Relaxed structures from a DFT study of SiClN(CH3)2 adsorbed on Ru/Si-terminated CsCl-type RuSi(110)

They can include metastable forms and reference structures, such as a clean host or a free molecule. Learned potentials proposed many of the starting structures, and made any amorphous part.

A slab (C2ClH6NRu32Si33), relaxed in rev-vdW-DF2 with the first 32 atoms held:
75
Lattice="10.1525 0 0 -3.3842 9.5719 0 0 0 25" pbc="T T F"
Ru 0.846 1.196 6
Si 3.384 1.196 6
Ru 5.922 1.196 6
Si 8.46 1.196 6
Si 0 3.59 6
Ru 2.538 3.59 6
Si 5.076 3.59 6
Ru 7.614 3.59 6
Ru -0.846 5.982 6
Si 1.692 5.982 6
Ru 4.23 5.982 6
Si 6.768 5.982 6
Si -1.692 8.375 6
Ru 0.846 8.375 6
Si 3.384 8.375 6
Ru 5.922 8.375 6
Si 0 0 8.072
Ru 2.538 0 8.072
Si 5.076 0 8.072
Ru 7.614 0 8.072
Ru -0.846 2.393 8.072
Si 1.692 2.393 8.072
Ru 4.23 2.393 8.072
Si 6.768 2.393 8.072
Si -1.692 4.786 8.072
Ru 0.846 4.786 8.072
Si 3.384 4.786 8.072
Ru 5.922 4.786 8.072
Ru -2.538 7.179 8.072
Si 0 7.179 8.072
Ru 2.538 7.179 8.072
Si 5.076 7.179 8.072
Ru 0.819 1.188 10.076
Ru 5.921 1.192 10.09
Si 8.439 1.167 10.148
Ru 2.537 3.618 10.076
Ru 7.633 3.574 10.116
Ru -0.826 5.97 10.116
Si 1.713 6.012 10.148
Ru 4.233 5.991 10.089
Ru 0.85 8.378 10.09
Ru 5.915 8.369 10.089
Si 3.362 1.212 10.194
Si 0.031 3.568 10.234
Si 5.075 3.588 10.179
Si 6.756 5.991 10.18
Si -1.691 8.377 10.179
Si 3.387 8.373 10.188
Ru 7.624 0.011 12.123
Ru 4.237 2.386 12.13
Ru 5.895 4.792 12.125
Ru 2.531 7.166 12.124
Ru 7.6 7.203 12.125
Ru -0.837 9.567 12.13
Ru -0.821 2.41 12.211
Ru 0.838 4.757 12.211
Si 8.39 4.836 12.191
Si 1.7 9.566 12.246
Si 0.034 0.061 12.252
Si 6.787 2.416 12.309
Si 3.338 4.733 12.253
Si -0.015 7.154 12.309
Si 5.069 7.184 12.266
Si 1.8 2.316 12.727
Si 0.014 3.58 14.107
N 1.453 2.561 14.711
H 0.272 0.814 14.966
H 2.706 4.258 14.969
H 2.001 0.628 15.392
C 1.134 1.307 15.433
H 3.459 2.69 15.39
C 2.529 3.279 15.433
Cl -0.901 4.227 15.876
H 0.892 1.539 16.481
H 2.231 3.428 16.482

A slab (C2ClH6NRu32Si33), relaxed in rev-vdW-DF2 with the first 32 atoms held:
75
Lattice="10.1525 0 0 -3.3842 9.5719 0 0 0 25" pbc="T T F"
Ru 0.846 1.196 6
Si 3.384 1.196 6
Ru 5.922 1.196 6
Si 8.46 1.196 6
Si 0 3.59 6
Ru 2.538 3.59 6
Si 5.076 3.59 6
Ru 7.614 3.59 6
Ru -0.846 5.982 6
Si 1.692 5.982 6
Ru 4.23 5.982 6
Si 6.768 5.982 6
Si -1.692 8.375 6
Ru 0.846 8.375 6
Si 3.384 8.375 6
Ru 5.922 8.375 6
Si 0 0 8.072
Ru 2.538 0 8.072
Si 5.076 0 8.072
Ru 7.614 0 8.072
Ru -0.846 2.393 8.072
Si 1.692 2.393 8.072
Ru 4.23 2.393 8.072
Si 6.768 2.393 8.072
Si -1.692 4.786 8.072
Ru 0.846 4.786 8.072
Si 3.384 4.786 8.072
Ru 5.922 4.786 8.072
Ru -2.538 7.179 8.072
Si 0 7.179 8.072
Ru 2.538 7.179 8.072
Si 5.076 7.179 8.072
Ru 0.834 1.204 10.102
Ru 5.918 1.206 10.084
Ru 2.507 3.613 10.119
Ru -0.809 5.955 10.141
Ru 4.222 5.982 10.086
Ru 0.845 8.373 10.083
Ru 5.917 8.378 10.084
Si 3.393 1.192 10.18
Si 8.445 1.158 10.15
Si 0.015 3.592 10.221
Si 5.076 3.591 10.177
Ru 7.661 3.568 10.154
Si 1.704 5.991 10.199
Si 6.753 5.995 10.178
Si -1.696 8.382 10.175
Si 3.38 8.379 10.167
Ru 7.592 0.012 12.113
Ru 4.234 2.405 12.123
Ru 5.895 4.794 12.117
Ru 2.551 7.209 12.122
Ru 7.595 7.228 12.121
Ru -0.829 9.552 12.12
Ru -0.78 2.35 12.218
Si 1.73 2.337 12.191
Si 8.365 4.883 12.22
Si 0.012 7.197 12.221
Si 0.003 0.009 12.315
Si 5.069 0.019 12.289
Si 6.761 2.4 12.253
Ru 0.854 4.777 12.265
Si 3.388 4.804 12.251
Si 5.084 7.193 12.274
Si -0.758 3.549 14.159
N 0.693 4.526 14.597
H 1.907 2.779 14.808
H -0.384 6.337 14.923
H 2.719 4.315 15.197
C 1.768 3.765 15.273
C 0.469 5.787 15.342
H 1.369 6.416 15.26
Cl 8.136 3.699 15.827
H 1.516 3.626 16.339
H 0.268 5.572 16.405

A slab (C2ClH6NRu32Si33), relaxed in rev-vdW-DF2 with the first 32 atoms held:
75
Lattice="10.1525 0 0 -3.3842 9.5719 0 0 0 25" pbc="T T F"
Ru 0.846 1.196 6
Si 3.384 1.196 6
Ru 5.922 1.196 6
Si 8.46 1.196 6
Si 0 3.59 6
Ru 2.538 3.59 6
Si 5.076 3.59 6
Ru 7.614 3.59 6
Ru -0.846 5.982 6
Si 1.692 5.982 6
Ru 4.23 5.982 6
Si 6.768 5.982 6
Si -1.692 8.375 6
Ru 0.846 8.375 6
Si 3.384 8.375 6
Ru 5.922 8.375 6
Si 0 0 8.072
Ru 2.538 0 8.072
Si 5.076 0 8.072
Ru 7.614 0 8.072
Ru -0.846 2.393 8.072
Si 1.692 2.393 8.072
Ru 4.23 2.393 8.072
Si 6.768 2.393 8.072
Si -1.692 4.786 8.072
Ru 0.846 4.786 8.072
Si 3.384 4.786 8.072
Ru 5.922 4.786 8.072
Ru -2.538 7.179 8.072
Si 0 7.179 8.072
Ru 2.538 7.179 8.072
Si 5.076 7.179 8.072
Ru 0.884 1.171 10.142
Ru 5.911 1.206 10.102
Ru 7.61 3.594 10.084
Ru -0.848 5.99 10.086
Ru 4.22 5.983 10.084
Ru 0.814 8.396 10.119
Ru 5.925 8.377 10.083
Si 3.386 1.182 10.22
Si 8.453 1.198 10.175
Si -0.018 3.6 10.178
Ru 2.574 3.553 10.154
Si 5.107 3.617 10.15
Si 1.691 5.982 10.177
Si 6.764 5.985 10.167
Si -1.696 8.362 10.199
Si 3.391 8.369 10.18
Ru 9.254 2.395 12.12
Ru 0.829 4.809 12.116
Ru 5.904 4.802 12.114
Ru 2.528 7.171 12.123
Ru 7.59 7.157 12.122
Ru 4.254 9.563 12.12
Ru 4.293 2.344 12.218
Si 1.568 2.449 12.219
Si 1.757 9.555 12.191
Si 6.754 9.554 12.22
Si 6.761 2.387 12.314
Si 3.375 4.79 12.253
Si 8.45 4.773 12.275
Si -0.016 7.169 12.252
Si 5.055 7.179 12.29
Ru -0.835 9.566 12.265
Si 3.168 1.924 14.158
N 2.73 0.231 14.595
H 1.397 9.235 14.804
H 0.662 0.639 14.919
H 0.214 7.961 15.193
C 1.465 0.018 15.337
H -2.21 8.531 15.253
C 0.42 9.04 15.27
Cl 2.606 3.062 15.824
H 0.469 9.323 16.336
H 1.6 0.276 16.401

A slab (C2ClH6NRu32Si33), relaxed in rev-vdW-DF2 with the first 32 atoms held:
75
Lattice="10.1525 0 0 -3.3842 9.5719 0 0 0 25" pbc="T T F"
Ru 0.846 1.196 6
Si 3.384 1.196 6
Ru 5.922 1.196 6
Si 8.46 1.196 6
Si 0 3.59 6
Ru 2.538 3.59 6
Si 5.076 3.59 6
Ru 7.614 3.59 6
Ru -0.846 5.982 6
Si 1.692 5.982 6
Ru 4.23 5.982 6
Si 6.768 5.982 6
Si -1.692 8.375 6
Ru 0.846 8.375 6
Si 3.384 8.375 6
Ru 5.922 8.375 6
Si 0 0 8.072
Ru 2.538 0 8.072
Si 5.076 0 8.072
Ru 7.614 0 8.072
Ru -0.846 2.393 8.072
Si 1.692 2.393 8.072
Ru 4.23 2.393 8.072
Si 6.768 2.393 8.072
Si -1.692 4.786 8.072
Ru 0.846 4.786 8.072
Si 3.384 4.786 8.072
Ru 5.922 4.786 8.072
Ru -2.538 7.179 8.072
Si 0 7.179 8.072
Ru 2.538 7.179 8.072
Si 5.076 7.179 8.072
Ru 0.846 1.194 10.082
Ru 5.929 1.196 10.094
Ru 2.535 3.595 10.094
Ru 7.575 3.617 10.132
Ru -0.85 5.981 10.099
Ru 4.27 5.954 10.133
Ru 0.844 8.375 10.082
Ru 5.922 8.372 10.099
Si 3.38 1.191 10.171
Si 8.462 1.192 10.182
Si 0.007 3.589 10.184
Si 5.06 3.566 10.17
Si 1.687 5.982 10.182
Si 6.785 6.006 10.185
Si -1.69 8.379 10.182
Si 3.381 8.382 10.183
Ru 2.544 0.009 12.12
Ru 7.617 0.004 12.138
Ru -0.839 2.385 12.115
Ru 4.223 2.383 12.115
Ru 0.848 4.79 12.138
Ru -2.528 7.194 12.138
Ru 2.528 7.183 12.115
Si 6.779 2.384 12.248
Si -1.667 4.768 12.23
Si 3.371 4.793 12.246
Si 5.05 7.197 12.229
Si 0.01 0.017 12.279
Si 1.683 2.391 12.281
Ru 5.929 4.794 12.268
Si 0.013 7.194 12.279
Si 1.693 9.563 12.281
Si 6.068 5.02 14.514
H 4.471 2.777 14.579
Cl 7.185 6.586 15.36
C 4.596 2.994 15.654
N 5.435 4.174 15.854
H 5.053 2.109 16.127
H 3.593 3.154 16.086
C 5.62 4.479 17.269
H 6.248 5.365 17.403
H 4.642 4.662 17.746
H 6.095 3.625 17.78

A slab (C2ClH6NRu32Si33), relaxed in rev-vdW-DF2 with the first 32 atoms held:
75
Lattice="10.1525 0 0 -3.3842 9.5719 0 0 0 25" pbc="T T F"
Ru 0.846 1.196 6
Si 3.384 1.196 6
Ru 5.922 1.196 6
Si 8.46 1.196 6
Si 0 3.59 6
Ru 2.538 3.59 6
Si 5.076 3.59 6
Ru 7.614 3.59 6
Ru -0.846 5.982 6
Si 1.692 5.982 6
Ru 4.23 5.982 6
Si 6.768 5.982 6
Si -1.692 8.375 6
Ru 0.846 8.375 6
Si 3.384 8.375 6
Ru 5.922 8.375 6
Si 0 0 8.072
Ru 2.538 0 8.072
Si 5.076 0 8.072
Ru 7.614 0 8.072
Ru -0.846 2.393 8.072
Si 1.692 2.393 8.072
Ru 4.23 2.393 8.072
Si 6.768 2.393 8.072
Si -1.692 4.786 8.072
Ru 0.846 4.786 8.072
Si 3.384 4.786 8.072
Ru 5.922 4.786 8.072
Ru -2.538 7.179 8.072
Si 0 7.179 8.072
Ru 2.538 7.179 8.072
Si 5.076 7.179 8.072
Ru 0.853 1.196 10.094
Ru 5.923 1.194 10.082
Ru 2.499 3.617 10.132
Ru 7.611 3.595 10.094
Ru -0.807 5.955 10.132
Ru 4.226 5.982 10.101
Ru 0.848 8.371 10.101
Ru 5.92 8.375 10.082
Si 3.386 1.193 10.182
Si 8.458 1.193 10.17
Si -0.017 3.566 10.169
Si 5.084 3.589 10.184
Si 1.709 6.007 10.185
Si 6.765 5.983 10.182
Si -1.695 8.383 10.184
Si 3.387 8.38 10.185
Ru 2.542 0.006 12.138
Ru 7.623 0.012 12.12
Ru 4.238 2.385 12.115
Ru 9.3 2.384 12.115
Ru 5.926 4.791 12.138
Ru 2.549 7.194 12.143
Ru 7.604 7.183 12.115
Si 1.702 2.385 12.25
Si 3.413 4.765 12.226
Si 8.449 4.793 12.249
Si -0.03 7.199 12.226
Si 5.088 0.019 12.276
Si 6.76 2.393 12.282
Ru 0.855 4.799 12.265
Si 5.09 7.196 12.276
Si -3.381 9.564 12.283
Si 1.04 5.059 14.501
H -0.548 2.825 14.644
Cl 2.171 6.654 15.284
C -0.387 3.05 15.712
N 0.456 4.234 15.873
H 0.089 2.17 16.177
H 8.779 3.212 16.179
C 0.69 4.558 17.276
H 1.321 5.446 17.375
H 1.186 3.711 17.781
H -0.271 4.745 17.786
